Relaxed point defects in Cd3BeSe4 (P-43m)

Each is one defect in a periodic cell, named by the atoms that it adds and removes. Nearby atoms may have rearranged, and its site needn't be the most stable one. Unless it was free, the lattice is the bulk crystal's, which may come from another functional.

Be in place of one Se atom (Be7Cd18Se23, charge +2), relaxed in r2SCAN+rVV10:
48
Lattice="-5.8545 -5.8545 5.8545 -5.8545 5.8545 5.8545 -5.8545 0 -11.709" pbc="T T T"
Se -6.788 -1.002 -10.377
Cd -8.771 0.055 -8.615
Se -7.031 1.414 -7.24
Se -10.315 -1.338 -7.021
Be -11.689 -0.006 -5.811
Be -5.915 0.037 -5.845
Cd -8.753 2.822 -5.801
Cd -9.221 -3.181 -5.351
Be -11.843 -4.797 -4.975
Se -7.281 -1.338 -4.603
Se -12.921 -1.373 -4.51
Se -10.44 1.336 -4.46
Se -4.599 1.392 -4.543
Cd -11.261 -3.11 -3.162
Cd -5.859 -2.847 -3
Cd -3.029 -0.018 -3.038
Cd -14.456 0.044 -2.941
Cd -8.746 0.005 -2.883
Cd -11.688 2.89 -2.758
Se -10.472 -1.299 -1.363
Se -4.505 -1.268 -1.307
Se -7.15 1.349 -1.278
Se -10.392 4.62 -1.276
Se -13.212 1.448 -1.13
Cd -8.827 -2.826 0.01
Be -5.866 0.009 0.004
Be -11.79 0.052 -0.027
Cd -8.782 2.954 0.029
Se -7.157 -1.277 1.348
Se -13.117 -1.246 1.306
Se -4.432 1.202 1.277
Se -10.415 1.319 1.296
Se -7.136 4.604 1.342
Cd -5.852 2.791 2.766
Cd -11.759 -2.853 2.942
Cd -5.711 -2.792 2.914
Cd -8.783 0.062 2.939
Cd -14.492 -0.006 3.115
Se -4.384 4.347 4.324
Se -10.407 -1.253 4.552
Se -7.115 1.348 4.575
Se -12.956 1.448 4.615
Se -6.879 -4.515 4.709
Be -6.126 5.193 5.145
Cd -8.828 2.888 5.771
Cd -8.85 -2.82 5.947
Be -11.672 0.08 5.886
Se -10.325 1.334 7.242

Be in place of one Se atom (Be7Cd18Se23, charge +4), relaxed in r2SCAN+rVV10:
48
Lattice="-5.8545 -5.8545 5.8545 -5.8545 5.8545 5.8545 -5.8545 0 -11.709" pbc="T T T"
Se -6.878 -0.719 -10.386
Cd -8.92 0.064 -8.596
Se -10.355 -1.495 -7.097
Se -7.227 1.224 -7.001
Cd -8.343 -2.739 -6.054
Be -11.64 -0.148 -5.87
Be -5.796 0.012 -5.739
Cd -8.891 2.844 -5.693
Se -12.882 -1.994 -4.6
Se -10.508 1.191 -4.471
Se -4.528 1.376 -4.536
Se -7.044 -1.29 -4.407
Cd -14.479 -0.22 -3.076
Cd -3.014 -0.105 -3.053
Cd -5.935 2.942 -3
Cd -8.716 0.056 -2.913
Cd -11.602 2.937 -2.878
Cd -11.892 -2.699 -2.279
Se -13.004 1.21 -1.406
Se -7.116 1.346 -1.292
Se -10.399 4.604 -1.308
Se -4.435 -1.303 -1.244
Se -10.261 -1.161 -1.164
Be -5.831 -0.017 -0.036
Cd -8.753 2.947 0.008
Cd -8.735 -2.854 0.131
Be -11.654 0.09 0.071
Se -13.111 -1.242 1.255
Se -4.473 1.251 1.281
Se -10.36 1.374 1.345
Se -7.094 4.545 1.323
Se -7.069 -1.253 1.356
Cd -5.665 -2.927 2.742
Cd -8.688 0.087 2.911
Cd -5.886 2.809 2.874
Cd -11.592 2.908 3.026
Cd -14.27 -0.198 3.285
Se -7.14 -4.492 4.38
Se -10.519 -1.134 4.367
Se -4.435 4.409 4.412
Se -7.09 1.253 4.659
Se -12.933 1.441 4.712
Be -6.075 5.496 5.201
Cd -9.212 -2.768 5.707
Be -11.647 0.065 5.913
Cd -8.631 3.012 5.876
Be -7.259 -4.402 6.548
Se -10.163 1.255 7.158

Be in place of one Se atom (Be7Cd18Se23, charge -4), loosely relaxed in r2SCAN+rVV10:
48
Lattice="-5.8545 -5.8545 5.8545 -5.8545 5.8545 5.8545 -5.8545 0 -11.709" pbc="T T T"
Cd -8.684 0.056 -8.749
Se -7.082 1.382 -7.18
Be -5.875 -0.006 -5.89
Cd -8.669 2.941 -5.827
Be -11.663 5.7 -5.832
Cd -9.061 -3.068 -5.456
Be -10.632 -4.598 -4.795
Se -7.164 -1.271 -4.562
Se -4.533 1.316 -4.587
Se -10.402 1.374 -4.559
Se -12.997 -1.184 -4.499
Cd -11.233 -3.07 -3.184
Cd -8.828 -0.024 -2.96
Cd -5.993 -2.958 -2.924
Cd -2.933 0.057 -2.943
Cd -14.569 0.074 -2.82
Cd -11.699 2.926 -2.847
Se -10.406 -1.265 -1.267
Se -4.572 -1.344 -1.347
Se -7.162 1.308 -1.321
Se -10.36 4.576 -1.293
Se -12.991 1.376 -1.197
Cd -8.754 -2.957 -0.1
Be -11.717 -0.004 0.031
Be -5.843 -0.015 -0.03
Cd -8.83 2.917 -0.025
Se -4.475 1.272 1.226
Se -7.143 -1.333 1.308
Se -7.175 4.49 1.319
Se -13.008 -1.256 1.401
Se -10.395 1.315 1.371
Cd -15.015 0.382 2.591
Cd -11.689 -2.916 2.896
Cd -8.788 -0.041 2.928
Cd -5.772 2.861 2.858
Cd -5.815 -2.891 3.061
Se -7.154 -4.612 4.55
Se -4.533 -1.156 4.531
Se -13.043 1.183 4.525
Se -7.225 1.377 4.494
Se -4.512 4.439 4.485
Se -10.361 -1.347 4.598
Be -5.898 0.075 5.818
Cd -8.619 -2.901 5.911
Be -11.729 -0.013 5.88
Cd -8.878 2.878 5.921
Se -7.219 4.447 7.165
Se -10.466 1.277 7.252

Be in place of one Se atom (Be7Cd18Se23, charge +1, atomic moments summing to 0.5 μB), relaxed in r2SCAN+rVV10:
48
Lattice="-5.8545 -5.8545 5.8545 -5.8545 5.8545 5.8545 -5.8545 0 -11.709" pbc="T T T"
Cd -8.77 -0.049 -8.248
Se -6.982 1.434 -7.171
Se -10.352 -1.525 -6.875
Be -11.637 0.006 -5.754
Be -5.802 0.041 -5.848
Cd -8.613 2.949 -5.721
Cd -8.944 -3.233 -5.186
Se -7.16 -1.271 -4.553
Se -10.341 1.39 -4.482
Se -4.491 1.394 -4.549
Se -12.811 -1.314 -4.374
Cd -11.431 -3.628 -3.58
Cd -2.934 -0.033 -3.04
Cd -14.442 0.098 -2.863
Cd -8.775 -0.058 -2.821
Cd -11.572 2.91 -2.717
Se -10.539 -1.388 -1.42
Se -10.271 4.748 -1.414
Se -16.095 -1.343 -1.329
Se -4.452 -1.348 -1.345
Se -7.068 1.316 -1.278
Se -13.073 1.457 -1.122
Cd -8.788 -2.786 -0.081
Be -5.741 -0.045 -0.058
Cd -8.728 3.019 -0.094
Be -11.671 -0.008 -0.041
Be -1.988 0.789 0.824
Se -10.33 1.381 1.229
Se -7.06 -1.269 1.312
Se -1.297 -1.275 1.296
Se -4.168 1.212 1.312
Se -7.046 4.516 1.315
Se -13.054 -1.125 1.415
Cd -14.809 0.528 2.695
Cd -8.714 0.106 2.846
Cd -11.742 -2.89 2.893
Cd -5.703 -2.827 2.909
Cd -11.707 2.926 2.884
Cd -5.703 2.89 2.891
Se -10.392 -1.196 4.461
Se -7.023 1.291 4.526
Se -7.181 -4.581 4.58
Se -13.01 1.365 4.569
Be -6.044 5.466 5.461
Be -11.693 0.066 5.842
Cd -8.751 2.832 5.813
Cd -8.776 -2.489 5.951
Se -10.33 1.282 7.239

Be in place of one Se atom (Be7Cd18Se23, charge +3, atomic moments summing to 0.5 μB), relaxed in r2SCAN+rVV10:
48
Lattice="-5.8545 -5.8545 5.8545 -5.8545 5.8545 5.8545 -5.8545 0 -11.709" pbc="T T T"
Se -7.005 -1.184 -10.396
Cd -8.926 0.053 -8.557
Se -10.234 4.373 -7.31
Se -7.127 1.243 -7.092
Se -10.45 -1.407 -7.038
Cd -8.395 -2.584 -6.014
Be -11.705 0.07 -5.822
Cd -8.729 2.855 -5.761
Be -5.748 0.059 -5.749
Se -10.375 1.297 -4.499
Se -4.447 1.401 -4.526
Se -7.024 -1.195 -4.384
Cd -11.842 -3.084 -3.058
Cd -14.575 0.063 -2.95
Cd -5.873 2.911 -2.951
Cd -2.962 -0.027 -2.938
Cd -8.8 -0.009 -2.813
Cd -11.557 2.891 -2.838
Se -10.517 -1.402 -1.421
Se -4.511 -1.3 -1.298
Se -13.026 1.329 -1.283
Se -7.139 1.333 -1.278
Se -10.363 4.608 -1.287
Cd -8.8 -2.778 -0.013
Be -11.661 -0.012 -0.025
Be -5.836 -0.004 -0.014
Cd -8.736 2.954 0.039
Be -1.087 0.987 0.982
Se -13.037 -1.269 1.286
Se -7.146 -1.248 1.341
Se -10.348 1.283 1.26
Se -4.41 1.257 1.27
Se -7.124 4.597 1.35
Cd -5.843 2.837 2.799
Cd -5.802 -2.867 2.86
Cd -11.593 2.87 2.909
Cd -8.755 0.056 2.957
Cd -14.264 -0.208 3.261
Se -10.477 -1.222 4.484
Se -7.118 1.368 4.562
Se -7.033 -4.573 4.659
Se -12.935 1.459 4.66
Be -6.064 5.268 5.265
Cd -8.782 2.945 5.828
Cd -8.936 -2.706 5.896
Be -11.681 0.071 5.901
Se -7.15 -1.267 7.131
Se -10.346 1.349 7.207

Be in place of one Se atom (Be7Cd18Se23, charge -3, atomic moments summing to 0.5 μB), relaxed in r2SCAN+rVV10:
48
Lattice="-5.8545 -5.8545 5.8545 -5.8545 5.8545 5.8545 -5.8545 0 -11.709" pbc="T T T"
Cd -8.618 0.105 -8.803
Se -7.01 1.426 -7.234
Be -5.891 0.018 -5.868
Cd -8.665 2.918 -5.857
Be -11.605 5.701 -5.88
Cd -9.176 -2.882 -5.59
Be -10.464 -4.654 -4.827
Se -7.213 -1.25 -4.568
Se -4.555 1.345 -4.562
Se -10.4 1.365 -4.557
Se -12.883 -1.319 -4.485
Cd -10.966 -3.09 -3.137
Cd -6.027 -2.954 -2.941
Cd -14.519 -0.027 -2.883
Cd -8.829 0.004 -2.918
Cd -2.955 0.06 -2.928
Cd -11.758 2.881 -2.853
Se -4.594 -1.347 -1.363
Se -7.155 1.324 -1.313
Se -10.422 -1.241 -1.231
Se -13.101 1.382 -1.186
Se -10.435 4.483 -1.216
Cd -8.755 -2.938 -0.063
Be -11.797 0.021 0.049
Be -5.839 -0.014 -0.031
Cd -8.798 2.897 0.03
Se -4.475 1.286 1.219
Se -7.139 -1.326 1.315
Se -7.178 4.518 1.339
Se -13.11 -1.218 1.423
Se -10.426 1.309 1.372
Cd -15.137 0.259 2.809
Cd -11.733 -2.866 2.891
Cd -8.794 -0.033 2.926
Cd -5.812 2.834 2.864
Cd -5.8 -2.916 3.023
Se -4.536 -1.097 4.432
Se -7.139 -4.606 4.536
Se -13.063 1.195 4.539
Se -7.233 1.351 4.532
Se -4.5 4.415 4.452
Se -10.371 -1.34 4.592
Be -5.883 0.045 5.833
Cd -8.633 -2.894 5.883
Be -11.719 -0.002 5.882
Cd -8.873 2.915 5.903
Se -7.172 4.464 7.136
Se -10.409 1.259 7.242

One interstitial Be atom (Be13Cd36Se48, charge +2), relaxed in r2SCAN+rVV10:
97
Lattice="5.8545 11.709 5.8545 5.8545 5.8545 -11.709 -5.8545 11.709 -5.8545" pbc="T T T"
Cd 2.918 17.55 -14.4
Se 4.501 13.001 -12.982
Se 1.262 16.187 -12.963
Se 4.583 18.898 -12.966
Be 5.857 11.715 -11.696
Be 5.859 17.538 -11.681
Be -0.008 17.551 -11.685
Cd 2.918 20.482 -11.661
Cd 2.905 14.6 -11.637
Se 4.564 10.359 -10.416
Se 1.274 12.969 -10.35
Se 4.532 16.242 -10.391
Se -1.371 16.279 -10.399
Se 1.296 18.85 -10.391
Se 4.545 22.101 -10.39
Se 7.124 24.671 -10.357
Cd 0.039 8.765 -8.789
Cd 2.96 11.682 -8.778
Cd 8.794 11.785 -8.755
Cd 5.85 14.631 -8.781
Cd 0.005 14.689 -8.842
Cd 2.904 17.538 -8.769
Cd 8.769 17.564 -8.764
Cd -0.004 20.481 -8.779
Cd 5.852 20.468 -8.786
Cd 2.924 23.413 -8.783
Cd 8.788 23.382 -8.771
Cd 5.818 26.325 -8.78
Cd 5.847 8.833 -8.724
Se 4.573 7.133 -7.199
Se 1.313 10.39 -7.167
Se 7.215 10.412 -7.156
Se 4.565 12.993 -7.17
Se 7.16 16.241 -7.169
Se 4.551 18.832 -7.183
Se 1.309 22.098 -7.172
Se 7.172 22.083 -7.165
Se 4.544 24.699 -7.152
Se -1.441 12.945 -7.098
Se 1.28 16.21 -7.148
Cd 2.965 8.774 -5.885
Be -2.925 11.697 -5.855
Be 0.056 11.687 -5.856
Be 5.866 11.694 -5.852
Cd 2.943 14.6 -5.867
Cd -2.928 14.865 -5.855
Be 5.848 17.532 -5.862
Be 11.663 17.543 -5.854
Be -0.004 17.565 -5.859
Cd 2.936 20.465 -5.918
Cd 8.777 20.46 -5.867
Be 5.864 23.388 -5.872
Cd 8.764 14.641 -5.847
Se 1.278 7.207 -4.586
Se -1.447 10.444 -4.605
Se 4.559 10.383 -4.558
Se -4.411 12.946 -4.606
Se 1.299 13.001 -4.558
Se 4.548 16.218 -4.559
Se 1.345 18.855 -4.576
Se 7.16 18.85 -4.567
Se 4.58 22.043 -4.59
Se 7.168 13.006 -4.549
Se 10.41 16.247 -4.549
Se -1.277 16.299 -4.486
Cd 2.934 23.413 -3.159
Cd 2.941 11.7 -2.957
Cd 2.931 17.521 -2.955
Cd 8.771 17.558 -2.95
Cd -0.02 20.428 -2.997
Cd 2.905 5.937 -2.942
Cd 0.015 8.715 -2.86
Cd 0.027 14.619 -2.924
Cd 5.855 14.613 -2.926
Se 1.269 4.592 -1.363
Se 4.592 18.812 -1.362
Se 4.54 7.169 -1.295
Se 1.294 10.408 -1.338
Se 4.537 12.992 -1.319
Se 1.324 16.246 -1.311
Se 7.173 16.248 -1.325
Se -1.267 18.909 -1.275
Se 1.452 22.154 -1.253
Cd 2.923 8.805 -0.001
Be 5.847 11.684 -0.026
Cd 2.931 14.614 -0.007
Cd 8.786 14.632 -0.036
Be -0.001 17.52 -0.001
Be 5.864 17.524 -0.005
Cd 2.932 20.243 -0.007
Se 1.311 7.171 1.302
Se 4.556 10.408 1.332
Se 1.319 12.999 1.309
Se 7.119 13.047 1.259
Se 4.538 16.247 1.3
Cd 5.825 14.625 2.923
Se 4.565 12.997 4.551

Se in place of one Cd atom (Be12Cd35Se49, charge +2), relaxed in r2SCAN+rVV10:
96
Lattice="5.8545 11.709 5.8545 5.8545 5.8545 -11.709 -5.8545 11.709 -5.8545" pbc="T T T"
Se 1.302 18.9 -16.234
Se 4.557 12.961 -12.969
Se 1.326 16.243 -13.038
Se 4.543 24.726 -12.993
Cd 2.954 14.634 -11.697
Be 0.11 17.524 -11.675
Cd 2.986 20.443 -11.688
Se 4.559 10.391 -10.38
Se 1.307 13.023 -10.413
Se 7.179 13.032 -10.382
Se -1.302 16.287 -10.441
Se 4.542 16.266 -10.397
Se 1.318 18.892 -10.398
Se 4.53 22.115 -10.401
Se 7.157 24.717 -10.396
Se 5.848 8.769 -8.768
Cd -0.011 14.645 -8.789
Cd 5.854 14.665 -8.778
Cd 2.936 17.575 -8.766
Cd 0 20.489 -8.753
Cd 5.859 20.493 -8.784
Cd 2.911 23.416 -8.773
Cd 5.85 26.319 -8.779
Cd 2.871 11.746 -8.744
Se 4.545 7.185 -7.165
Se 1.255 10.412 -7.177
Se 7.154 10.372 -7.196
Se -1.336 13.024 -7.153
Se 4.535 13.023 -7.18
Se 1.303 16.262 -7.176
Se 7.17 16.268 -7.165
Se 4.551 18.882 -7.161
Se 10.392 18.895 -7.158
Se 1.311 22.108 -7.159
Se 7.174 22.118 -7.16
Se 4.546 24.714 -7.165
Cd 8.756 14.636 -5.864
Cd -2.873 14.705 -5.87
Cd 2.914 14.653 -5.854
Be 11.594 17.53 -5.87
Be 5.838 17.551 -5.864
Cd 2.929 20.489 -5.853
Cd 8.731 20.457 -5.872
Cd 2.939 26.34 -5.87
Cd 2.855 8.847 -5.834
Be -0.018 11.719 -5.835
Be 5.738 11.72 -5.833
Be 0.025 17.576 -5.848
Be 5.843 23.401 -5.848
Se 1.311 7.158 -4.561
Se 1.314 13.01 -4.556
Se 7.154 12.957 -4.603
Se -1.327 10.392 -4.533
Se 4.527 10.379 -4.535
Se 4.55 16.242 -4.548
Se 10.374 16.246 -4.517
Se -1.264 16.258 -4.527
Se 1.309 18.893 -4.529
Se 7.121 18.884 -4.545
Se 4.521 22.126 -4.539
Cd 5.865 14.611 -2.954
Cd -2.865 17.606 -2.968
Cd 8.726 17.564 -2.967
Cd 2.956 5.889 -2.939
Cd -0.01 8.751 -2.911
Cd -2.878 11.702 -2.883
Cd 2.913 11.721 -2.908
Cd 0.053 14.637 -2.917
Cd 2.935 17.571 -2.938
Cd 0.004 20.507 -2.895
Cd 5.797 20.491 -2.931
Cd 2.898 23.437 -2.93
Se 1.334 4.54 -1.331
Se 4.549 7.163 -1.29
Se 1.304 10.378 -1.309
Se -1.264 13.017 -1.31
Se 4.565 13.01 -1.32
Se 7.174 16.249 -1.325
Se 1.329 16.264 -1.304
Se 4.535 18.87 -1.299
Se 1.299 22.157 -1.255
Be 0.124 5.874 -0.022
Cd 2.953 8.809 0.008
Be 0.023 11.693 0.014
Be 5.863 11.702 0.001
Cd 2.948 14.634 -0.016
Be 0.01 17.54 0.002
Be 5.848 17.553 -0.017
Cd 2.909 20.48 0.005
Se 4.561 10.413 1.333
Se 1.316 13.03 1.299
Se 7.163 13.032 1.295
Se 4.554 16.257 1.302
Cd 2.919 11.724 2.916
Cd 5.855 14.635 2.908
Cd 2.938 17.562 2.914

Se in place of one Be atom (Be11Cd36Se49, charge +2), relaxed in r2SCAN+rVV10:
96
Lattice="5.8545 11.709 5.8545 5.8545 5.8545 -11.709 -5.8545 11.709 -5.8545" pbc="T T T"
Se 1.46 19.028 -16.083
Cd 0.082 14.519 -14.519
Cd 3.037 17.478 -14.523
Se 1.314 16.242 -13.004
Be 5.854 11.705 -11.706
Cd 2.943 14.618 -11.682
Be 0.003 17.547 -11.686
Cd 2.922 20.485 -11.682
Se 5.855 29.251 -11.706
Cd 2.82 8.889 -11.637
Se 4.538 10.403 -10.392
Se 1.301 13.004 -10.408
Se 7.155 13.012 -10.407
Se -1.312 16.247 -10.391
Se 4.543 16.26 -10.4
Se 1.299 18.866 -10.402
Se 4.538 22.122 -10.398
Cd -2.825 11.783 -8.884
Cd 0.016 8.789 -8.784
Cd 2.916 11.735 -8.767
Cd 0.012 14.627 -8.79
Cd 5.822 14.617 -8.796
Cd 2.921 17.563 -8.786
Cd 5.825 20.488 -8.784
Cd 2.913 23.405 -8.781
Cd 2.828 5.936 -8.681
Cd 5.768 8.893 -8.657
Se 10.232 19.03 -7.329
Se 1.314 10.393 -7.164
Se -1.3 13 -7.157
Se 4.548 13.008 -7.153
Se 1.312 16.238 -7.179
Se 7.151 16.242 -7.177
Se 4.554 18.855 -7.17
Se 1.298 22.1 -7.166
Se 7.135 22.137 -7.204
Se 4.55 7.149 -7.148
Se 7.191 10.434 -7.123
Se 4.505 24.693 -7.127
Cd 8.658 14.51 -5.947
Cd 2.922 14.628 -5.862
Cd -2.824 14.728 -5.93
Be 0.015 17.544 -5.88
Be 5.838 17.544 -5.861
Cd 2.932 20.487 -5.896
Be 5.853 23.409 -5.855
Cd 2.928 2.933 -5.838
Cd -2.806 8.664 -5.782
Cd 2.917 8.777 -5.835
Be 0.018 11.692 -5.849
Be 5.831 11.697 -5.832
Se 1.3 7.149 -4.55
Se 1.306 13.01 -4.554
Se 4.542 16.245 -4.556
Se 1.345 18.839 -4.599
Se 7.162 18.858 -4.562
Se 4.568 22.072 -4.577
Se -1.298 10.387 -4.537
Se 4.532 10.388 -4.539
Se 7.116 12.994 -4.506
Se -1.277 16.279 -4.523
Se 10.238 16.082 -4.392
Cd -0.082 20.366 -3.055
Cd 0.073 3.031 -3.034
Cd -2.916 5.868 -2.922
Cd 2.937 5.876 -2.933
Cd 0.025 8.763 -2.909
Cd 5.844 8.773 -2.929
Cd 2.921 11.71 -2.93
Cd 0.025 14.632 -2.933
Cd 5.813 14.637 -2.919
Cd 2.927 17.552 -2.941
Se 1.477 21.92 -1.487
Se 4.589 18.835 -1.352
Se 1.311 4.546 -1.312
Se -1.303 7.154 -1.301
Se 4.553 7.153 -1.306
Se 1.307 10.405 -1.31
Se 4.539 13.002 -1.3
Se -1.281 13.051 -1.281
Se 7.14 16.218 -1.289
Se 1.309 16.268 -1.318
Se -1.305 18.862 -1.31
Cd 2.912 8.763 -0.029
Be -0.002 11.698 -0.001
Be 5.848 11.691 -0.015
Cd 2.923 14.634 -0.031
Be -0.002 17.539 -0.001
Be 5.86 17.553 -0.004
Se 4.533 10.388 1.298
Se 7.15 13.003 1.306
Se 1.275 13.051 1.275
Se 4.51 16.279 1.278
Se 1.303 18.871 1.299
Cd 2.811 11.628 2.811
Cd 2.914 5.858 2.912

One Be vacancy (Be11Cd36Se48, charge -2), relaxed in r2SCAN+rVV10:
95
Lattice="5.8545 11.709 5.8545 5.8545 5.8545 -11.709 -5.8545 11.709 -5.8545" pbc="T T T"
Se 1.312 16.257 -13.038
Cd 2.914 14.647 -11.735
Be -0.003 17.551 -11.731
Cd 2.928 20.498 -11.726
Se 4.543 10.386 -10.398
Se 1.313 13.022 -10.404
Se 4.548 16.239 -10.399
Se -1.313 16.254 -10.397
Se 1.308 18.875 -10.41
Se 4.543 22.113 -10.397
Cd 5.94 8.754 -8.812
Cd 2.936 11.697 -8.8
Cd -0.024 14.613 -8.778
Cd 5.877 14.638 -8.763
Cd 2.939 17.576 -8.795
Cd 5.868 20.496 -8.781
Cd 2.932 23.443 -8.778
Cd 5.767 26.375 -8.81
Se 4.551 7.162 -7.176
Se 1.312 10.4 -7.168
Se 7.155 10.421 -7.151
Se -1.321 13.016 -7.158
Se 4.54 13.013 -7.161
Se 1.318 16.247 -7.19
Se 7.184 16.25 -7.166
Se 4.556 18.869 -7.163
Se 1.313 22.109 -7.166
Se 7.165 22.124 -7.166
Se 4.554 24.717 -7.141
Cd 2.931 8.759 -5.88
Be -0.021 11.697 -5.857
Cd 2.927 14.638 -5.856
Be 0.017 17.554 -5.868
Be 5.884 17.553 -5.853
Cd 8.819 20.458 -5.944
Be 5.859 23.407 -5.854
Be 5.841 11.7 -5.838
Cd -2.956 14.609 -5.77
Cd 8.81 14.658 -5.768
Cd 2.944 20.501 -5.848
Cd 2.917 26.329 -5.842
Se -4.56 13.017 -4.562
Se -1.296 16.276 -4.553
Se 1.316 18.862 -4.574
Se 7.179 18.872 -4.552
Se 1.306 7.167 -4.543
Se -1.328 10.402 -4.543
Se 4.52 10.392 -4.537
Se 1.301 13.02 -4.548
Se 7.136 13.008 -4.54
Se 4.544 16.255 -4.542
Se 10.396 16.254 -4.546
Se 4.565 22.111 -4.545
Cd -2.964 11.807 -2.965
Cd 8.813 17.488 -2.958
Cd 2.909 5.843 -2.918
Cd -2.941 5.881 -2.941
Cd -0.025 8.791 -2.941
Cd 5.854 8.783 -2.929
Cd 2.914 11.721 -2.915
Cd -0.016 14.643 -2.927
Cd 5.863 14.646 -2.911
Cd -2.916 17.582 -2.916
Cd 2.931 17.588 -2.924
Cd 0.088 20.512 -2.9
Cd 5.869 20.473 -2.939
Cd 2.897 23.341 -2.896
Se 1.311 4.532 -1.312
Se -1.305 7.161 -1.306
Se 4.549 7.158 -1.315
Se 1.31 10.385 -1.308
Se -1.296 13.01 -1.297
Se 4.547 13.015 -1.299
Se 1.312 16.258 -1.313
Se 7.165 16.257 -1.29
Se -1.306 18.883 -1.307
Se 4.569 18.862 -1.303
Se 1.308 22.108 -1.313
Cd 2.901 20.52 -0.089
Be 0.001 5.826 0
Cd 2.947 8.785 0.021
Be 0.003 11.7 0.003
Be 5.857 11.699 0.029
Cd 2.929 14.642 0.013
Be 0.003 17.581 0.002
Be 5.856 17.552 0.005
Se 1.307 7.16 1.306
Se 4.544 10.395 1.328
Se 1.3 13.012 1.298
Se 7.16 13.017 1.323
Se 4.543 16.27 1.31
Se 1.306 18.892 1.304
Cd 2.965 11.803 2.964
Cd 5.766 14.602 2.962
Se 4.566 13.002 4.565

One Cd vacancy (Be12Cd35Se48, charge -2), relaxed in r2SCAN+rVV10:
95
Lattice="5.8545 11.709 5.8545 5.8545 5.8545 -11.709 -5.8545 11.709 -5.8545" pbc="T T T"
Se 1.085 18.973 -16.167
Cd 2.793 17.668 -14.725
Cd 2.915 11.718 -14.625
Cd 0.002 14.665 -14.637
Se 1.322 16.251 -13.011
Se 4.463 18.876 -13.018
Se 4.505 24.683 -13.04
Cd 2.784 20.573 -11.815
Be 0.03 11.698 -11.697
Be 5.803 11.666 -11.674
Cd 2.919 14.625 -11.713
Be -0.05 17.585 -11.74
Be 5.801 17.579 -11.725
Be 5.829 23.408 -11.712
Cd 3.071 8.864 -11.607
Se 1.338 12.986 -10.368
Se -1.301 16.235 -10.382
Se 4.531 16.255 -10.386
Se 1.315 18.863 -10.398
Se 7.134 18.885 -10.413
Se 4.515 22.079 -10.427
Se 7.151 24.723 -10.409
Se 4.773 10.299 -10.288
Cd 3.069 11.618 -8.857
Cd 0.074 8.786 -8.771
Cd -2.913 11.721 -8.771
Cd 0.005 14.607 -8.767
Cd 5.848 14.614 -8.776
Cd 2.924 17.589 -8.766
Cd 8.763 17.597 -8.781
Cd 5.845 20.513 -8.773
Cd 2.945 23.426 -8.79
Cd 3.079 5.97 -8.706
Cd 8.629 11.615 -8.706
Se 4.781 7.267 -7.254
Se 6.929 10.299 -7.268
Se 1.383 10.407 -7.158
Se 1.295 16.261 -7.154
Se 7.164 16.255 -7.163
Se 1.316 22.111 -7.167
Se 4.568 24.719 -7.159
Se -1.322 13.029 -7.125
Se 4.539 13.025 -7.14
Se 4.562 18.877 -7.138
Se 7.193 22.081 -7.137
Cd 3.07 8.705 -5.955
Cd 2.933 2.935 -5.866
Be 0.017 11.688 -5.869
Be 5.904 11.668 -5.882
Cd 2.929 14.646 -5.851
Cd 8.79 14.629 -5.851
Be 0.027 5.857 -5.849
Cd -2.916 8.791 -5.848
Be -5.796 11.732 -5.824
Cd -3.06 14.551 -5.769
Be -0.049 17.538 -5.837
Be 5.899 17.58 -5.822
Cd 2.924 20.494 -5.836
Se 1.333 7.201 -4.578
Se 10.395 16.25 -4.56
Se -1.33 10.437 -4.531
Se 4.532 10.417 -4.531
Se 1.289 13.038 -4.54
Se 7.163 13.026 -4.534
Se -1.397 16.256 -4.544
Se 4.552 16.274 -4.531
Se 1.284 18.866 -4.547
Se 7.241 18.881 -4.539
Se 4.561 22.101 -4.528
Cd -0.005 8.795 -2.952
Cd 5.855 8.783 -2.953
Cd 0.001 2.93 -2.897
Cd 2.92 5.864 -2.944
Cd 2.919 11.729 -2.93
Cd -0.084 14.636 -2.932
Cd 5.885 14.664 -2.912
Cd 2.921 17.587 -2.915
Cd -0.04 20.473 -2.916
Se 1.322 4.562 -1.318
Se -1.3 7.172 -1.321
Se 4.541 7.174 -1.312
Se 1.288 10.422 -1.313
Se 4.556 13.033 -1.304
Se 1.289 16.247 -1.326
Se 7.208 16.298 -1.327
Se 4.564 18.882 -1.307
Se 1.31 22.089 -1.331
Cd 2.911 8.791 -0.004
Be 5.86 11.707 0.006
Cd 2.92 14.649 -0.001
Se 1.306 7.173 1.296
Se 4.533 10.41 1.311
Se 7.168 13.025 1.309
Se 4.55 16.261 1.313
Se 4.542 13.006 4.543
